Relaxed surfaces of AgPbZn2As3O12 (C2/c)

Miller indices refer to the conventional cell with roughly a = 12.2 Å, b = 12.9 Å, c = 6.7 Å, beta = 113.8°. A slab's termination, or an adsorbate's site, needn't be the most stable one. Unless it was free, the lattice is the bulk crystal's, which may come from another functional.

A (110) slab (4 Ag, 12 As, 48 O, 4 Pb and 8 Zn atoms), relaxed in r2SCAN:
76
Lattice="6.7736 0 0 2.5394 8.6628 0 0 0 31.6365" pbc="T T F"
O 3.462 4.186 7.34
O 6.339 4.155 7.41
Zn 1.491 4.384 7.931
As 4.881 4.519 8.172
O 6.355 1.026 8.689
O 8.554 6.077 8.82
O 4.993 6.009 8.908
O 1.615 3.012 9.345
O 2.189 0.441 9.431
Pb 4.303 1.277 9.561
O 4.781 3.391 9.608
As 0.868 1.532 9.666
O 6.887 7.822 10.211
As 8.257 6.793 10.264
Zn 4.789 7.217 10.401
O 2.81 7.665 10.831
O 7.11 1.718 11.268
Ag 2.59 3.638 11.449
Ag 6.053 3.783 11.432
O 7.896 5.61 11.48
O 4.13 1.731 11.716
O 4.897 5.72 11.774
O 4.877 8.418 12.367
Zn 0.357 0.161 12.625
As 3.673 0.604 12.935
O 7.552 8.172 13.03
As 4.255 5.741 13.336
O 7.421 3.908 13.454
O 3.608 4.199 13.518
Pb 7.661 6.093 13.635
O 2.97 6.84 13.623
O 6.764 1.319 14.164
O 3.401 1.366 14.369
O 5.559 6.174 14.364
As 7.017 2.833 14.753
Zn 3.695 3.109 15.219
O 5.686 3.485 15.542
O 1.581 2.897 15.842
O 7.732 5.766 15.795
O 3.627 5.178 16.094
Zn 5.618 5.554 16.418
As 2.296 5.83 16.883
O 3.754 2.488 17.273
O 5.912 7.297 17.267
O 2.549 7.344 17.472
O 6.343 1.823 18.013
Pb 1.652 2.57 18.001
O 5.704 4.464 18.118
O 1.892 4.755 18.182
As 5.058 2.922 18.301
O 1.761 0.491 18.607
As 5.64 8.059 18.701
Zn 8.956 8.501 19.011
O 4.436 0.245 19.27
O 4.416 2.943 19.863
O 5.183 6.931 19.921
O 1.417 3.053 20.156
Ag 3.26 4.879 20.205
Ag 6.723 5.024 20.187
O 2.203 6.945 20.368
O 6.503 0.998 20.806
Zn 4.524 1.446 21.236
O 2.426 0.841 21.426
As 1.056 1.87 21.372
O 4.532 5.272 22.029
As 8.445 7.131 21.971
Pb 5.01 7.385 22.076
O 7.124 8.222 22.205
O 7.698 5.651 22.291
O 4.32 2.654 22.728
O 0.759 2.586 22.817
O 2.958 7.637 22.947
As 4.432 4.144 23.465
Zn 7.821 4.278 23.706
O 2.974 4.508 24.227
O 5.851 4.476 24.296

A (010) slab (4 Ag, 12 As, 48 O, 4 Pb and 8 Zn atoms), relaxed in r2SCAN:
76
Lattice="6.7736 0 0 -1.6949 11.2739 0 0 0 27.7097" pbc="T T F"
O 5.972 3.524 7.158
O 2.359 7.844 7.167
Ag 3.638 0.037 7.29
O 5.157 1.354 8.681
As 5.683 3.007 8.656
As 2.752 8.259 8.678
O 3.237 9.928 8.691
O 2.21 1.242 8.806
O -0.448 9.993 8.804
O 4.257 3.799 9.397
O 4.19 7.464 9.352
Zn 2.239 3.084 9.55
Zn -0.545 8.181 9.537
O 0.183 3.146 9.787
O 1.518 8.077 9.843
As 0.002 11.251 9.808
O 2.116 5.115 10.121
O -0.442 6.165 10.109
Pb 5.094 0.006 10.364
Pb 4.227 5.635 10.598
O 0.407 0.441 10.85
O 1.298 10.841 10.873
As 0.836 5.643 11.14
O 2.305 2.419 11.46
O -0.617 8.851 11.456
O 4.999 1.809 11.643
O 3.476 9.471 11.638
Zn 0.254 2.452 11.835
Zn 1.437 8.828 11.84
O 0.214 4.463 12.159
O 1.429 6.802 12.199
As 3.685 2.612 12.42
O 4.07 4.298 12.379
O 4.375 6.977 12.365
As 4.78 8.66 12.417
O 0.063 2.069 13.759
O 1.635 9.198 13.761
Ag 2.529 5.628 13.858
Ag 5.916 5.628 13.852
O 5.022 9.198 13.948
O 3.449 2.069 13.951
As 0.299 2.612 15.29
O 0.684 4.298 15.331
O 0.988 6.977 15.344
As 1.394 8.66 15.293
O 4.816 6.802 15.511
O 3.6 4.463 15.55
Zn 3.641 2.452 15.874
Zn 4.824 8.828 15.87
O 1.612 1.809 16.067
O 0.09 9.471 16.072
O 5.692 2.419 16.249
O 2.77 8.851 16.254
As 4.222 5.643 16.57
O 4.685 10.841 16.837
O 3.794 0.441 16.859
Pb 0.84 5.635 17.112
Pb 1.708 0.006 17.346
O 5.503 5.115 17.589
O 2.945 6.165 17.6
O 3.57 3.146 17.922
O 4.905 8.077 17.867
As 3.389 11.251 17.902
Zn 5.626 3.084 18.16
Zn 2.842 8.181 18.172
O 0.87 3.799 18.313
O 0.803 7.464 18.357
O 5.597 1.242 18.904
O 2.939 9.993 18.906
O 1.77 1.354 19.028
As -0.635 8.259 19.032
O -0.15 9.928 19.018
As 2.296 3.007 19.054
Ag 0.251 0.037 20.42
O -1.028 7.844 20.543
O 2.585 3.524 20.552

A (22-1) slab (6 Ag, 18 As, 72 O, 6 Pb and 12 Zn atoms), relaxed in r2SCAN with the first 42 atoms held:
114
Lattice="9.0273 0 0 -4.3697 13.3088 0 0 0 26.8788" pbc="T T F"
O 6.431 3.229 11.211
Zn 3.071 0.816 11.307
Ag 2.329 6.654 11.391
Zn 1.587 12.492 11.476
O -1.773 10.079 11.572
Zn 5.419 8.996 11.896
O 2.975 4.318 11.971
O -0.07 7.539 12.237
O 7.105 5.517 12.324
O 3.313 12.024 12.312
O 5.037 0.773 12.396
Pb 5.121 4.6 12.366
O 0.295 3.807 12.475
O 0.566 11.11 12.53
O 3.991 7.756 12.597
O -1.889 12.606 12.718
As -1.095 11.085 12.787
O 2.258 1.899 13.049
As 1.825 3.572 13.029
As -1.256 6.805 13.263
O 5.213 10.336 13.441
O -2.461 7.95 13.523
Ag 1.376 9.143 13.482
As 4.008 11.481 13.7
As 5.297 1.405 13.934
O 4.864 3.078 13.914
O 4.641 5.68 14.245
As 3.847 7.2 14.177
O 2.187 7.176 14.433
O -1.239 10.53 14.366
O 6.827 1.17 14.488
Pb 2.001 0.377 14.597
O 2.085 4.204 14.567
O 4.675 12.768 14.64
O -0.56 6.262 14.651
O 2.822 10.747 14.726
O 4.147 0.659 14.992
Zn -2.667 9.289 15.067
O 4.525 8.206 15.392
Zn 1.165 5.793 15.488
Ag 0.423 11.631 15.572
Zn 4.051 4.161 15.657
O -0.113 5.054 7.358
Ag 3.265 1.064 7.733
O 0.332 12.77 7.789
O -0.068 0.889 7.993
O 2.299 6.106 7.961
Zn 3.475 7.586 8.022
Pb 2.728 12.857 8.037
Zn 7.562 3.942 8.101
O 5.237 6.912 8.12
O 1.971 2.623 8.216
O 2.778 9.309 8.17
O -2.176 12.467 8.298
O 6.006 2.868 8.361
As 0.666 6.042 8.469
O -0.056 7.585 8.539
O -0.487 10.246 8.814
As -0.708 11.919 8.904
As 0.707 1.835 9.132
Ag 3.073 4.208 9.327
O 7.161 5.4 9.448
O -0.411 3.043 9.542
As 5.913 6.492 9.586
As 2.819 9.82 9.783
O 2.299 11.422 9.804
As 5.793 2.235 9.931
O 6.518 0.713 9.989
O 4.11 2.216 10.129
O 0.837 5.495 10.083
Pb -0.469 8.714 10.328
O 4.336 9.525 10.363
O -0.384 12.515 10.449
O 1.318 1.144 10.509
O 4.656 5.743 10.505
O -2.513 7.828 10.461
O 1.679 8.906 10.723
Zn -0.704 4.414 10.965
O 0.74 1.726 15.753
Zn 7.846 0.624 16.003
O 1.034 9.36 16.196
O 5.809 3.911 16.458
O 3.066 5.7 16.539
O 5.238 10.487 16.496
O -1.912 12.589 16.498
O -1.621 8.82 16.627
Pb 3.196 9.55 16.651
O 3.048 2.667 16.778
O 1.91 12.859 16.804
O 0.641 4.221 16.937
As 1.366 2.702 17.041
O 0.337 6.861 17.158
As -0.1 8.493 17.187
O 7.586 2.049 17.38
As -3.192 11.817 17.383
O 4.582 12.904 17.519
Ag 3.93 0.913 17.783
As 6.361 3.165 17.832
As 3.386 6.315 18.1
O 3.054 8.014 18.072
O 2.671 10.746 18.388
As 2.034 12.32 18.419
O 1.137 2.061 18.589
O 5.189 2.31 18.722
O 4.878 5.946 18.674
Zn 8.537 1.081 18.848
Pb 0.073 5.341 18.835
O -0.021 9.051 18.782
Zn -0.749 10.759 18.915
O -2.525 11.396 18.853
O 0.357 12.32 18.851
O 7.154 4.08 19.034
O 2.249 5.661 19.211
O 2.795 13.283 19.558

A (31-1) slab (6 Ag, 18 As, 72 O, 6 Pb and 12 Zn atoms), relaxed in r2SCAN with the first 45 atoms held:
114
Lattice="9.6423 0 0 3.6419 13.5261 0 0 0 26.8263" pbc="T T F"
O 8.117 5.094 11.274
O 5.517 3.65 11.403
Pb 2.219 1.709 11.455
Ag 10.437 5.016 11.487
Pb 9.012 8.324 11.52
O 5.714 6.382 11.572
O 3.113 4.938 11.701
O 6.539 1.1 11.836
Zn 11.576 13.232 11.913
O 9.959 2.637 12.058
O 3.837 12.042 12.054
As 5.527 7.948 12.158
O 7.091 8.579 12.533
O 11.928 9.568 12.633
Zn 6.726 4.709 12.682
O 9.253 10.03 12.919
O 9.489 6.916 13.143
O 6.271 11.199 13.103
O 1.914 0.376 13.162
O 3.237 2.652 13.187
As 5.021 12.261 13.228
As 3.406 4.36 13.252
Ag 2.282 7.372 13.413
As 9.184 2.483 13.598
As 10.8 10.384 13.574
O 10.969 12.092 13.639
O 8.649 0.841 13.665
O 7.935 3.545 13.723
O 4.717 7.828 13.683
O 4.952 4.714 13.907
Zn 7.479 10.035 14.144
O 2.278 5.176 14.193
O 7.114 6.165 14.294
As 8.678 6.796 14.668
O 10.369 2.702 14.772
O 4.246 12.107 14.769
Zn 2.629 1.512 14.913
O 4.025 0.118 14.99
O 11.092 9.806 15.125
Pb 5.194 6.42 15.307
O 8.491 8.362 15.254
Ag 3.769 9.728 15.339
O 8.688 11.094 15.424
Pb 11.986 13.035 15.371
O 6.088 9.65 15.553
O 1.751 3.941 7.276
O 3.127 1.578 7.703
Zn 10.555 5.476 7.902
O 9.145 0.356 8.057
O 10.743 7.3 8.132
O 10.87 11.584 8.196
As 2.737 3.086 8.34
Ag 7.112 0.06 8.571
O 8.95 4.862 8.814
Zn 3.736 0.268 8.946
O 4.067 3.887 8.898
O 6.292 5.4 9.051
O 6.643 2.021 9.265
O 8.988 12.744 9.278
As 11.712 7.724 9.45
O 3.913 11.534 9.371
As 3.949 13.173 9.432
O 3.447 6.82 9.452
Ag 8.913 2.714 9.583
O 11.803 9.39 9.585
As 9.964 11.23 9.632
O 1.635 2.916 9.744
As 7.754 5.73 9.725
O 8.066 7.403 9.827
O 1.953 0.076 9.851
O 8.912 9.974 9.896
Zn 4.588 5.359 10.122
O 4.185 1.43 10.529
O 9.117 0.611 10.585
As 5.775 2.104 10.789
O 10.821 7.261 10.92
Zn 3.336 10.355 10.911
O 10.911 11.624 10.953
O 4.71 8.978 11.18
O 9.531 5.829 15.686
Zn 1.286 4.418 15.799
O 3.243 3.139 15.923
O 3.335 7.425 15.963
As 8.455 12.643 16.012
O 10.051 13.237 16.325
O 1.539 0.7 16.478
Zn 9.685 9.396 16.534
O 8.569 1.202 16.817
O 5.006 5.014 16.905
O 6.171 7.38 17.042
O 5.71 2.382 17.065
As 4.408 3.43 17.12
As 6.424 9.033 17.086
O 12.487 11.817 17.107
Ag 5.34 12.112 17.201
O 10.295 3.309 17.364
As 0.504 1.609 17.472
O 2.052 5.511 17.503
As 2.482 7.135 17.456
O 10.871 8.221 17.537
O 7.691 12.575 17.546
Zn 6.792 1.077 17.798
O 7.944 9.406 17.751
O 5.384 9.934 18.138
O 10.11 10.84 18.121
As 11.483 11.764 18.52
O 3.705 3.295 18.65
O 3.492 7.53 18.763
Zn 3.663 9.381 18.891
O 0.701 1.327 19.082
O 10.929 13.239 19.1
Pb 8.167 11.142 19.184
Pb 1.715 3.959 19.268
O 12.444 10.9 19.599
